Relaxed structures: CaGa on amorphous HfO2

The learned potential PET-MAD made the oxide and the electrode by melting and quenching. DFT then relaxed the atoms toward forces of 0.1 eV/Å.

A periodic stack of oxide and electrode (Ca20Ga19Hf42O84), relaxed in r2SCAN:
165
Lattice="10.5 0 0 0 10.5 0 0 0 24.9609" pbc="T T T"
O 10.434 9.878 0.04
Hf 5.317 0.455 0.188
Hf 4.088 5.871 0.248
O 8.632 2.942 0.371
Hf 7.338 7.165 0.693
O 7.163 9.837 0.689
O 1.236 2.389 0.907
O 6.045 5.516 1.224
O 0.322 7.669 1.256
O 0.501 4.793 1.497
O 4.692 9.768 1.691
O 9.175 0.78 1.797
O 3.577 7.19 1.765
O 1.829 10.244 1.832
O 3.565 4.685 1.9
O 6.127 1.44 2.019
Hf 10.417 9.569 2.153
O 8.636 6.574 2.288
Hf 1.957 3.579 2.423
O 6.4 7.805 2.545
Hf 6.707 9.902 2.723
Hf 0.09 6.269 2.79
Hf 3.229 9.002 2.778
O 8.588 9.025 2.991
Hf 4.906 6.043 3.115
Hf 9.153 1.89 3.48
O 3.092 2.133 3.46
O 0.566 2.545 3.529
O 0.987 8.079 3.531
Hf 5.057 2.091 3.603
O 5.539 4.013 3.686
O 8.479 3.671 3.788
O 1.464 5.032 3.906
O 5.216 0.064 4.08
O 10.406 0.167 4.053
O 4.191 7.836 4.141
Hf 8.035 7.446 4.164
O 7.742 0.651 4.437
O 9.518 6.112 4.622
O 2.492 9.958 4.585
O 6.423 6.232 4.665
Hf 1.564 1.292 4.795
O 4 5.538 4.944
O 6.761 8.711 5.275
Hf 9.233 4.283 5.541
Hf 1.05 8.689 5.468
O 9.509 8.627 5.617
O 5.378 2.169 5.702
O 9.685 2.182 5.728
Hf 5.737 4.427 5.734
Hf 2.189 5.038 5.858
Hf 5.103 7.49 5.864
Hf 6.038 0.09 5.963
Hf 9.188 0.106 5.955
O 2.141 2.769 6.073
O 1.688 7.026 6.32
O 0.712 0.076 6.48
O 7.602 4.54 6.562
O 0.321 4.672 6.774
O 4.836 9.26 6.868
O 7.633 0.4 7.182
Ca 3.86 2.403 7.535
Ca 0.536 2.593 7.829
Ga 4.201 5.393 7.914
Ca 7.15 5.665 8.57
Ca 0.845 6.152 8.608
Ca 4.935 9.037 9.078
Ca 7.396 1.601 9.295
Ga 5.2 3.767 9.784
Ga 2.573 3.866 10.001
Ga 3.501 6.388 10.212
Ga 4.047 1.3 10.342
Ga 9.394 3.753 10.404
Ga 7.7 8.35 10.364
Ga 9.024 6.216 10.813
Ga 7.015 4.502 11.396
Ga 8.867 10.425 11.357
Ga 5.476 7.169 11.507
Ca 0.961 1.829 11.572
Ca 2.556 9.175 11.627
Ga 10.104 8.28 11.829
Ca 1.103 5.576 12.3
Ca 5.856 10.219 12.529
Ca 4.31 4.112 12.633
Ca 8.261 2.492 13.222
Ca 7.652 6.775 13.502
Ga 4.132 7.364 13.664
Ga 2.55 0.962 14.03
Ga 8.98 9.94 14.087
Ca 1.264 8.59 14.927
Ga 2.028 3.23 14.965
Ga 2.822 5.723 15.003
Ga 4.064 9.856 15.067
Ga 6.808 0.36 15.23
Ca 4.882 2.466 15.73
Ca 9.997 1.326 16.165
Ca 0.156 5.318 16.342
Ca 4.821 7.611 16.851
Ca 8.376 8.551 16.989
Ca 2.654 0.341 17.642
O 4.759 1.636 17.862
O 8.57 0.137 18.09
Hf 6.571 0.52 18.135
O 6.138 9.128 18.282
O 0.009 4.863 18.531
O 7.716 6.978 18.621
O 4.844 6.887 18.928
Hf 1.18 3.293 19.057
O 3.116 4.102 19.111
Hf 10.161 0.076 19.275
Hf 4.485 2.481 19.646
Hf 9.295 6.217 19.559
O 1.617 9.765 19.631
O 2.565 1.712 19.687
O 10.091 2.056 19.693
O 6.585 1.855 19.788
Hf 6.391 7.833 19.91
O 5.515 4.287 19.955
O 9.741 8.49 20.001
Hf 3.996 5.639 20.211
O 4.647 0.339 20.529
O 8.502 4.622 20.461
O 2.194 6.387 20.68
Hf 1.137 8.067 20.745
O 7.125 9.58 20.832
Hf 2.783 0.234 21.078
O 1.04 3.53 21.097
Hf 7.011 3.599 21.07
O 10.363 6.264 21.336
O 7.907 7.109 21.299
O 10.066 0.168 21.379
O 5.027 7.226 21.492
O 2.821 8.826 21.68
Hf 10.039 2.194 21.769
Hf 6.402 0.655 21.883
O 8.029 2.049 21.884
O 5.139 2.414 21.903
O 3.454 4.548 21.949
Hf 8.802 8.944 22.044
Hf 1.422 5.131 22.265
O 0.295 8.48 22.547
O 2.312 1.299 22.709
Hf 8.772 5.875 22.829
O 9.821 4.026 22.864
O 7.072 4.548 22.87
Hf 4.213 8.218 23.069
O 7.957 10.363 23.134
Hf 3.631 2.968 23.235
O 5.171 10.051 23.246
O 10.355 1.657 23.833
O 2.816 6.754 23.808
O 8.451 7.722 23.791
O 1.906 3.89 23.869
O 0.274 6.016 23.87
O 6.622 1.805 24.311
O 2.549 9.299 24.308
O 4.816 4.087 24.419
Hf 0.98 7.936 24.353
O 5.427 7.308 24.495
Hf 1.659 0.668 24.742
Hf 8.573 0.894 24.801
Hf 0.002 3.733 24.794
Hf 6.872 3.953 24.815
O 8.228 5.472 24.848
O 3.656 1.526 24.872

A periodic stack of oxide and electrode (Ca20Ga19Hf42O84), relaxed in r2SCAN:
165
Lattice="10.5 0 0 0 10.5 0 0 0 24.5788" pbc="T T T"
Hf 7.509 0.404 0.048
O 0.8 1.154 0.009
O 6.458 9.222 0.166
Hf 5.252 3.24 0.273
O 9.142 8.157 0.252
O 4.428 1.301 0.413
O 7.058 2.232 0.691
O 0.862 5.904 0.781
Hf 2.355 7.456 0.876
O 3.654 9.071 0.985
O 9.056 0.173 1.266
O 3.84 3.281 1.698
O 6.697 6.982 1.665
Hf 0.152 1.424 1.937
O 9.617 3.28 1.855
O 6.022 4.303 1.889
Hf 5.351 8.513 1.858
O 3.858 6.611 1.979
O 2.234 0.644 2.052
O 1.244 8.383 2.229
Hf 9.66 8.692 2.198
O 5.722 10.443 2.381
Hf 10.488 5.032 2.479
O 9.243 6.659 2.456
Hf 4.13 1.406 2.613
Hf 7.497 3.151 2.691
O 1.914 4.561 2.889
Hf 3.983 4.857 3.013
O 7.944 8.869 3.185
O 10.412 10.365 3.238
O 6.004 2.039 3.573
Hf 7.395 6.659 3.589
O 8.445 1.58 3.771
O 0.747 2.186 3.812
O 8.214 4.697 3.8
Hf 1.741 9.688 3.9
Hf 7.041 0.078 4.021
O 5.607 8.358 3.957
O 3.556 2.808 4.167
O 5.635 5.583 4.187
O 3.601 0.181 4.299
O 0.294 5.363 4.522
O 0.287 8.088 4.469
O 2.854 8.239 4.906
Hf 1.647 3.635 4.954
O 3.158 5.333 5.04
Hf 9.904 1.31 5.226
O 8.344 7.06 5.276
Hf 1.545 6.717 5.55
O 8.551 10.143 5.594
O 0.873 10.47 5.594
O 5.908 0.143 5.703
Hf 4.569 8.944 5.654
Hf 4.098 1.652 5.841
O 10.094 3.26 5.776
Hf 9.184 5.144 5.942
Hf 5.165 5.383 6.1
Hf 9.657 8.401 6.073
O 2.372 2.404 6.483
O 4.911 3.364 6.639
O 7.098 5.121 6.618
O 5.174 7.353 6.718
O 0.99 8.1 7.031
O 3.732 10.359 7.056
Ca 7.41 10.435 7.637
Ca 1.454 10.25 7.727
Ca 6.877 3.282 7.846
Ca 2.986 3.671 8.345
Ga 9.537 1.966 8.495
Ca 6.859 6.865 8.635
Ca 0.503 6.614 8.67
Ca 4.116 10.375 9.384
Ga 6.612 1.688 10.267
Ga 1.024 2.152 10.284
Ga 5.74 4.4 10.256
Ga 1.764 8.629 10.631
Ga 6.514 9.493 10.736
Ca 9.518 10.152 10.778
Ca 8.855 3.819 10.93
Ga 1.632 4.448 11.077
Ca 3.952 6.647 11.366
Ga 1.972 0.357 11.704
Ga 0.651 6.653 11.709
Ca 4.187 2.603 12.17
Ga 6.719 5.485 12.321
Ga 4.26 9.784 12.346
Ga 7.321 0.896 12.579
Ca 6.89 8.34 13.471
Ca 0.602 2.352 13.58
Ga 1.993 5.113 13.614
Ca 1.342 8.754 13.828
Ga 4.732 5.231 13.99
Ca 9.544 5.839 14.219
Ca 7.176 3.345 14.572
Ga 2.986 0.783 14.798
Ga 5.768 0.809 14.896
Ga 4.301 9.109 14.864
Ga 3.233 6.779 15.245
Ga 3.952 3.12 15.274
Ca 1.648 4.777 16.91
Ca 5.706 6.319 16.853
Ca 8.768 8.307 17.177
Ca 2.638 8.875 17.59
O 9.204 2.309 17.68
O 7.29 10.012 17.736
Hf 7.328 1.667 17.795
Hf 3.576 1.876 17.844
O 5.449 2.502 18.031
O 1.796 2.749 17.952
Hf 8.528 4.751 18.033
O 4.012 10.498 18.394
O 0.883 0.099 18.534
O 7.681 6.564 18.501
O 4.687 7.897 18.471
O 10.415 4.764 18.643
O 5.102 5.174 18.677
O 2.223 6.084 18.752
Hf 0.252 1.987 18.918
Hf 5.728 9.653 18.921
O 7.493 3.492 19.135
O 9.943 7.775 19.147
Hf 3.933 6.441 19.637
O 6.581 0.92 19.749
Hf 5.503 3.544 19.812
O 3.718 2.517 19.964
Hf 0.579 6.183 19.978
Hf 0.148 9.513 20.05
O 1.828 8.193 20.242
O 9.473 0.866 20.256
Hf 7.898 7.267 20.503
O 6.294 8.694 20.628
O 1.018 2.437 20.776
O 9.12 5.658 20.905
O 4.133 4.765 20.978
O 8.961 8.973 21.074
O 6.54 5.829 21.3
Hf 7.751 1.268 21.371
O 1.58 5.159 21.394
O 4.152 7.381 21.521
O 6.557 2.999 21.571
Hf 2.683 3.272 21.646
O 0.785 9.997 21.938
O 9.015 2.752 22.195
Hf 7.945 4.471 22.175
O 0.355 7.283 22.267
Hf 2.342 8.26 22.256
Hf 0.304 1.651 22.62
O 6.557 0.27 22.686
O 2.512 1.534 22.747
Hf 4.802 5.677 22.698
O 7.767 7.829 22.729
Hf 5.687 8.895 22.656
O 3.792 9.593 22.888
Hf 9.725 8.853 23
O 9.029 0.358 23.137
O 0.94 3.545 23.217
O 3.996 3.938 23.386
Hf 0.664 5.47 23.366
O 2.674 6.563 23.521
O 6.516 4.844 23.744
O 9.059 5.441 23.676
O 5.513 7.199 23.817
O 1.49 8.912 24.095
Hf 2.736 0.281 24.402
Hf 7.535 6.753 24.436

A periodic stack of oxide and electrode (Ca20Ga19Hf42O84), relaxed in r2SCAN:
165
Lattice="10.5 0 0 0 10.5 0 0 0 24.2045" pbc="T T T"
O 6.224 0.548 0.093
Hf 8.1 6.694 0.107
Hf 2.656 10.423 0.121
O 0.705 0.694 0.178
Hf 0.47 4.099 0.155
O 9.468 5.453 0.881
O 1.525 5.86 0.924
Hf 5.73 9.192 0.932
O 9.27 8.264 1.024
O 7.818 2.291 1.128
O 6.914 5.197 1.07
O 4.112 5.777 1.14
O 2.262 3.555 1.247
O 4.814 2.648 1.317
Hf 0.643 7.652 1.481
Hf 9.883 1.137 1.593
O 10.072 3.147 1.724
O 7.03 7.591 1.745
O 1.817 9.289 1.697
O 4.138 10.494 1.806
Hf 6.231 1.448 2.188
Hf 8.222 4.077 2.222
Hf 5.63 6.212 2.36
O 4.709 8.087 2.369
Hf 3.111 1.854 2.52
O 6.899 10.057 2.464
Hf 2.65 5.198 2.64
O 1.116 1.321 2.658
Hf 8.397 8.645 2.987
O 2.144 7.219 3.067
O 9.576 10.312 3.127
O 10.088 7.536 3.298
Hf 3.153 9.049 3.268
O 7.459 2.436 3.508
O 3.488 3.613 3.499
O 6.653 4.902 3.611
O 4.993 1.737 3.794
O 9.142 4.774 3.818
O 4.308 5.924 3.982
O 1.289 5.104 4.141
O 2.956 0.409 4.152
Hf 0.721 0.587 4.558
O 9.711 2.042 4.621
O 7.67 7.645 4.651
Hf 5.014 3.898 4.808
Hf 0.875 7.062 4.816
O 1.375 9.093 4.799
O 4.432 8.933 5.047
O 1.58 2.392 5.167
Hf 0.022 3.868 5.175
Hf 7.968 5.685 5.242
Hf 4.853 0.476 5.376
O 6.83 0.121 5.535
Hf 7.884 1.888 5.533
O 9.944 6.089 5.801
Hf 4.552 7.047 5.874
O 5.964 2.564 6.005
O 5.982 5.469 5.981
O 2.577 7.019 6.131
O 8.506 3.801 6.2
O 3.703 3.97 6.369
Ca 7.725 9.009 6.818
O 3.648 0.87 6.92
Hf 2.34 2.584 7.024
O 0.781 3.989 7.06
Ca 2.227 9.317 7.167
Ga 10.1 0.447 7.388
Ca 2.023 5.731 7.933
Ca 5.581 4.212 7.97
Ca 9.393 3.52 8.347
Ga 5.291 7.526 8.5
Ga 10.047 8.094 8.631
Ca 4.506 0.736 9.074
Ga 7.801 6.791 9.163
Ga 0.893 1.438 9.427
Ga 2.707 3.289 9.745
Ga 7.088 1.988 9.779
Ga 1.656 7.826 10.053
Ga 4.146 8.569 10.433
Ga 7.353 4.497 10.743
Ga 2.105 10.248 10.736
Ga 5.047 3.019 11.044
Ca 10.197 5.847 11.004
Ca 9.493 9.921 11.063
Ga 9.107 2.457 11.219
Ca 3.541 5.623 11.223
Ca 6.542 7.159 12.186
Ca 1.53 2.409 12.352
Ca 5.82 0.578 12.573
Ca 2.599 8.501 12.991
Ga 5.606 4.035 13.416
Ga 8.772 1.262 13.628
Ga 1.328 5.543 13.561
Ca 8.87 4.273 13.744
Ga 10.097 7.46 13.842
Ga 8.009 9.184 14.069
Ga 4.013 5.962 14.277
Ca 0.162 10.373 15.348
Ca 6.747 2.115 15.907
Ca 2.658 3.735 15.976
Ca 1.957 7.195 16.036
Ca 5.352 8.132 16.06
Ca 8.77 7.056 16.525
O 4.087 3.971 17.644
O 0.375 7.139 17.625
O 0.641 10.226 17.591
O 1.044 3.21 17.742
O 6.385 6.541 17.705
O 3.41 7.766 17.663
O 9.038 5.146 17.843
O 6.777 2.985 18.069
O 5.611 9.375 18.086
Hf 0.608 5.136 18.36
O 8.574 8.55 18.411
Hf 3.831 5.856 18.46
Hf 0.757 1.481 18.635
Hf 7.24 4.908 18.624
O 9.313 1.391 18.829
Hf 0.041 8.652 18.795
Hf 3.773 9.277 18.95
O 3.138 0.972 18.98
Hf 4.565 2.705 19.114
Hf 6.77 8.092 19.14
O 2.34 5.303 19.697
Hf 7.699 1.967 19.806
O 5.301 4.64 19.814
O 5.815 1.429 19.926
O 4.78 7.559 19.87
O 1.776 9.146 19.861
O 10.454 4.4 20.189
O 7.532 6.324 20.163
O 10.492 7.203 20.355
O 7.773 3.841 20.485
O 0.996 1.751 20.654
O 3.408 2.91 20.792
O 4.18 9.843 20.903
O 6.823 8.954 20.989
Hf 2.964 0.905 21.168
Hf 1.68 4.061 21.285
Hf 9.302 5.761 21.297
O 10.007 9.801 21.421
O 8.058 1.062 21.609
Hf 6.146 4.837 21.734
O 2.936 7.492 21.824
Hf 1.085 8.354 21.755
Hf 4.992 8.252 21.896
Hf 8.267 9.372 22.377
O 1.776 10.258 22.372
Hf 10.462 1.16 22.53
O 0.366 5.197 22.549
O 5.123 6.321 22.576
O 9.175 7.536 22.581
O 7.831 5.376 22.692
O 5.853 3.214 22.84
O 1.499 2.716 22.947
O 2.967 4.731 22.877
O 3.813 1.147 22.989
O 9.422 2.765 23.262
Hf 7.409 1.922 23.386
O 6.756 8.373 23.506
Hf 3.07 6.559 23.657
O 1.354 7.877 23.723
O 8.847 0.247 23.811
O 4.12 8.721 23.819
Hf 3.649 2.92 23.919

A periodic stack of oxide and electrode (Ca20Ga19Hf42O84), relaxed in r2SCAN:
165
Lattice="10.5 0 0 0 10.5 0 0 0 24.9388" pbc="T T T"
O 9.099 8.437 0.028
Hf 5.515 4.554 0.183
O 4.877 0.469 0.295
Hf 3.443 7.228 0.416
Hf 7.396 7.217 0.526
O 1.444 1.772 0.57
Hf 3.47 1.946 0.694
O 9.023 2.971 0.924
O 9.17 6.103 0.897
O 7.301 10.323 1.007
O 5.522 7.894 1.119
O 1.601 6.679 1.224
Hf 7.165 1.881 1.521
O 0.793 9.754 1.53
O 6.755 5.408 1.625
O 4.105 5.651 1.619
O 5.174 2.914 1.685
O 3.275 8.879 1.737
Hf 9.273 9.639 1.873
Hf 5.164 9.731 1.926
Hf 8.911 4.606 2.14
O 8.064 8.083 2.442
O 3.47 0.83 2.577
O 2.657 3.386 2.705
O 0.284 4.449 2.8
Hf 2.247 5.49 2.808
O 8.792 0.758 2.882
O 7.578 3.19 2.941
O 6.03 0.945 3.084
Hf 2 10.027 3.146
Hf 5.55 5.5 3.374
Hf 4.316 2.675 3.754
O 10.357 9.25 3.797
O 5.346 9.034 3.878
O 8.104 5.403 3.964
O 1.106 1.068 4.167
O 3.77 6.249 4.168
Hf 1.024 3.202 4.253
O 1.25 6.679 4.277
Hf 7.691 7.451 4.3
Hf 9.494 0.498 4.791
O 9.634 2.556 4.814
O 5.743 3.89 4.807
Hf 7.773 3.441 4.94
O 2.528 8.976 4.862
Hf 6.093 0.178 5.023
O 7.866 9.468 5.008
O 4.466 1.295 5.274
O 2.899 3.418 5.33
O 6.122 6.834 5.412
Hf 4.37 8.001 5.44
Hf 0.62 8.165 5.434
O 7.55 1.493 5.726
Hf 2.294 5.425 5.769
O 9.172 7.218 5.803
O 0.509 4.431 5.953
O 10.252 9.893 6.446
O 5.408 9.404 6.556
O 8.146 4.376 6.677
O 3.784 6.657 6.818
Ca 3.152 1.977 6.974
Hf 9.738 5.646 7.012
O 1.013 6.852 6.999
Ca 5.8 5.362 7.181
Ca 8.013 8.796 7.239
Ca 7.93 2.562 8.148
Ca 0.352 10.249 8.628
Ca 2.588 6.975 8.759
Ca 5.087 10.116 8.771
Ga 5.051 2.815 9.026
Ga 8.096 6.383 9.185
Ga 2.778 3.999 9.355
Ga 8.102 10.306 10.009
Ga 1.229 2.118 10.232
Ga 6.457 7.93 10.293
Ga 9.423 8.202 10.488
Ga 2.654 9.586 10.507
Ga 6.516 1.79 10.725
Ca 10.232 5.03 10.728
Ga 9.011 2.273 10.864
Ca 5.997 4.892 11.159
Ga 2.697 5.473 11.451
Ga 1.203 7.802 11.491
Ca 3.76 1.674 11.759
Ga 6.168 10.044 11.942
Ca 0.175 0.177 12.399
Ga 1.491 3.258 12.742
Ca 4.143 7.909 12.72
Ca 7.887 7.826 13.159
Ga 9.539 3.122 13.266
Ga 3.812 4.315 13.623
Ca 6.638 2.337 13.834
Ga 5.89 5.729 14.14
Ca 1.001 6.013 14.126
Ga 8.29 5.007 14.246
Ga 3.812 6.271 15.685
Ca 9.711 3.451 16.427
Ca 3.048 3.178 16.628
Ca 2.615 9.098 16.85
Ca 6.415 4.615 16.998
Ca 6.478 0.976 17.684
O 8.952 1.724 17.788
O 0.737 9.183 18.021
O 8.392 4.583 18.119
Hf 0.077 0.656 18.531
Hf 3.963 6.374 18.504
O 3.572 4.258 18.734
O 5.932 5.994 18.774
O 3.809 8.443 18.751
O 4.313 1.129 18.857
O 6.387 2.945 18.864
O 1.848 6.32 18.86
O 8.61 7.695 19.148
O 6.377 9.836 19.18
Hf 0.228 7.632 19.274
Hf 8.49 2.943 19.406
Hf 7.815 5.918 19.649
Hf 1.435 4.445 19.674
O 9.303 10.049 19.704
Hf 4.668 2.841 19.97
O 10.034 5.725 19.961
Hf 4.48 9.917 19.964
O 1.154 0.89 20.243
O 10.346 3.233 20.416
Hf 7.664 9.019 20.451
O 7.772 1.689 20.871
O 2.801 3.24 20.853
O 0.908 8.196 20.929
O 8.011 4.409 21.099
Hf 9.693 0.965 21.238
O 7.062 7.101 21.164
O 4.405 1.193 21.457
O 1.446 5.264 21.536
O 3.897 6.553 21.528
O 5.667 9.175 21.557
O 3.103 9.649 21.595
O 5.383 3.671 21.752
Hf 2.273 1.455 21.857
Hf 9.944 4.802 22.021
O 8.685 9.794 22.085
Hf 2.363 7.813 22.185
Hf 7.041 2.767 22.507
Hf 3.058 4.636 22.748
O 9.722 6.611 22.744
Hf 5.662 7.121 22.663
O 0.544 0.799 22.829
O 9.132 2.743 22.827
O 1.665 3.061 23.037
Hf 4.765 10.297 23.127
O 6.614 0.826 23.182
O 4.061 8.362 23.636
O 2.148 6.258 23.711
O 2.952 0.654 23.782
O 6.699 8.515 23.844
O 4.482 5.823 23.904
O 1.279 8.514 23.872
Hf 8.031 10.002 23.931
O 6.848 5.923 23.984
O 0.012 4.65 24.122
Hf 10.444 2.682 24.401
O 3.828 3.481 24.392
O 6.743 3.05 24.544
Hf 0.133 6.712 24.505
Hf 1.111 10.366 24.547
O 9.622 0.484 24.875

A periodic stack of oxide and electrode (Ca20Ga19Hf42O84), relaxed in r2SCAN:
165
Lattice="10.5 0 0 0 10.5 0 0 0 25.0933" pbc="T T T"
Hf 5.723 3.963 0.142
Hf 1.009 1.377 0.311
O 7.561 5.116 0.326
Hf 7.34 1.028 0.49
Hf 10.091 8.699 0.501
O 9.188 2.098 0.952
O 8.474 9.87 1.2
O 6.677 7.366 1.301
O 0.662 10.208 1.37
O 6.051 2.42 1.456
O 1.099 7.845 1.55
O 5.95 10.227 1.509
O 1.86 5.299 1.722
O 9.14 7.277 1.733
O 9.618 4.709 1.757
O 3.465 9.768 1.833
O 5.634 4.857 2
O 1.077 2.304 2.167
Hf 7.662 5.604 2.299
Hf 0.354 6.282 2.635
Hf 7.55 8.681 2.607
Hf 9.683 2.957 2.779
O 3.847 1.817 3.02
Hf 1.826 9.317 2.956
Hf 4.881 0.078 3.282
Hf 5.376 3.325 3.35
O 7.754 3.779 3.362
O 6.952 6.752 3.774
Hf 2.133 2.468 3.909
O 1.128 7.672 4.015
O 6.362 9.453 4.049
O 1.245 0.384 4.07
O 0.569 3.911 4.101
O 6.135 1.641 4.162
O 9.417 6.164 4.2
O 8.85 8.873 4.172
O 9.186 1.66 4.317
O 3.621 3.886 4.438
O 3.563 9.425 4.419
O 6.105 4.251 5.24
Hf 7.668 2.486 5.415
Hf 7.695 5.752 5.378
Hf 10.32 7.731 5.591
Hf 10.461 0.811 5.749
O 1.544 2.187 5.817
Hf 7.49 9.336 5.763
O 8.759 4.154 5.895
Hf 0.319 4.099 6.216
O 7.317 0.742 6.348
Hf 4.192 4.467 6.317
Hf 3.645 8.502 6.317
O 7.965 7.418 6.417
O 9.681 9.545 6.469
O 0.104 6.058 6.598
O 1.621 8.252 6.591
O 4.142 6.576 6.663
O 5.657 9.039 6.693
O 2.255 4.461 6.976
O 4.445 2.788 7.265
Ca 5.617 0.95 7.85
Ga 9.697 2.168 8.016
Ca 2.335 2.318 8.092
Ca 1.838 6.397 8.1
Ca 6.25 7.357 8.296
Ca 0.103 9.57 8.659
Ga 3.512 9.483 9.038
Ga 7.507 4.462 9.276
Ga 10.183 4.23 9.691
Ga 9.169 6.657 9.824
Ga 4.031 7.083 10.501
Ca 8.574 1.741 10.693
Ga 3.108 0.992 10.792
Ca 5.66 9.915 11.271
Ca 4.774 3.968 11.384
Ga 0.611 0.004 11.478
Ga 6.414 6.833 11.486
Ga 2.779 9.085 11.57
Ca 1.227 6.38 11.78
Ca 8.851 8.702 11.984
Ca 1.102 2.811 12.339
Ca 8.389 4.881 12.464
Ga 7.118 1.849 13.471
Ga 1.122 9.051 13.576
Ca 3.883 1.003 13.82
Ca 4.226 7.478 13.762
Ga 2.965 4.501 14.131
Ga 6.563 9.932 14.137
Ga 9.902 7.197 14.42
Ga 9.307 2.777 14.571
Ga 0.322 4.9 14.626
Ga 7.294 7.531 14.575
Ca 5.867 4.389 15.155
Ca 9.47 10.258 15.208
Ga 2.144 9.761 15.763
Ca 1.597 2.601 16.219
Ca 1.674 6.841 16.79
Ca 5.319 9.078 16.903
Ca 8.607 5.756 17.037
O 6.674 4.502 17.157
Hf 1.506 10.362 18.258
O 1.874 1.863 18.393
O 0.129 6.266 18.497
O 8.163 7.618 18.527
O 4.844 7.585 18.704
O 9.923 10.045 18.728
O 8.801 4.169 18.837
Hf 6.815 3.775 18.927
O 6.357 9.772 18.934
O 7.012 1.712 18.974
O 1.616 8.404 19.009
O 3.588 10.309 19.054
O 4.644 2.791 19.283
Hf 8.161 0.148 19.506
Hf 9.976 7.93 19.482
O 2.231 4.714 19.729
Hf 5.196 0.897 19.842
Hf 10.383 4.779 19.822
Hf 6.632 7.649 19.798
Hf 3.517 8.461 19.818
O 6.481 5.614 19.902
Hf 2.671 2.741 20.004
O 0.571 2.902 20.516
O 8.035 8.999 20.772
O 8.889 1.077 21.143
O 7.266 3.51 21.075
O 1.384 0.232 21.156
O 5.002 8.866 21.227
O 3.844 1.464 21.347
O 0.032 8.285 21.417
O 6.433 0.613 21.452
O 4.468 5.872 21.507
O 2.635 7.704 21.53
Hf 2.501 5.439 21.632
O 0.499 5.458 21.72
Hf 0.083 1.606 21.904
Hf 6.396 5.157 21.906
O 6.588 7.277 22.097
O 2.622 3.518 22.199
Hf 7.431 2.138 22.51
Hf 6.985 9.387 22.505
Hf 1.437 9.263 22.555
Hf 9.786 6.778 22.671
O 5.567 3.401 22.907
Hf 4.358 7.467 22.869
O 9.348 2.863 22.957
O 8.166 5.476 23.097
Hf 3.913 2.279 23.232
O 0.449 0.405 23.642
O 2.793 6.165 23.606
O 7.797 0.342 23.695
O 3.212 9.075 23.677
O 8.457 8.189 23.773
O 0.48 8.132 23.896
O 5.46 5.871 23.956
O 5.697 8.663 24.078
O 5.358 1.036 24.2
O 10.479 5.621 24.348
O 7.371 2.862 24.455
Hf 7.053 6.934 24.509
Hf 9.252 4.01 24.637
O 2.872 1.085 24.704
O 0.794 3.256 24.688
O 3.713 3.712 24.849
Hf 1.962 4.907 24.945
Hf 4.307 10.073 25.082
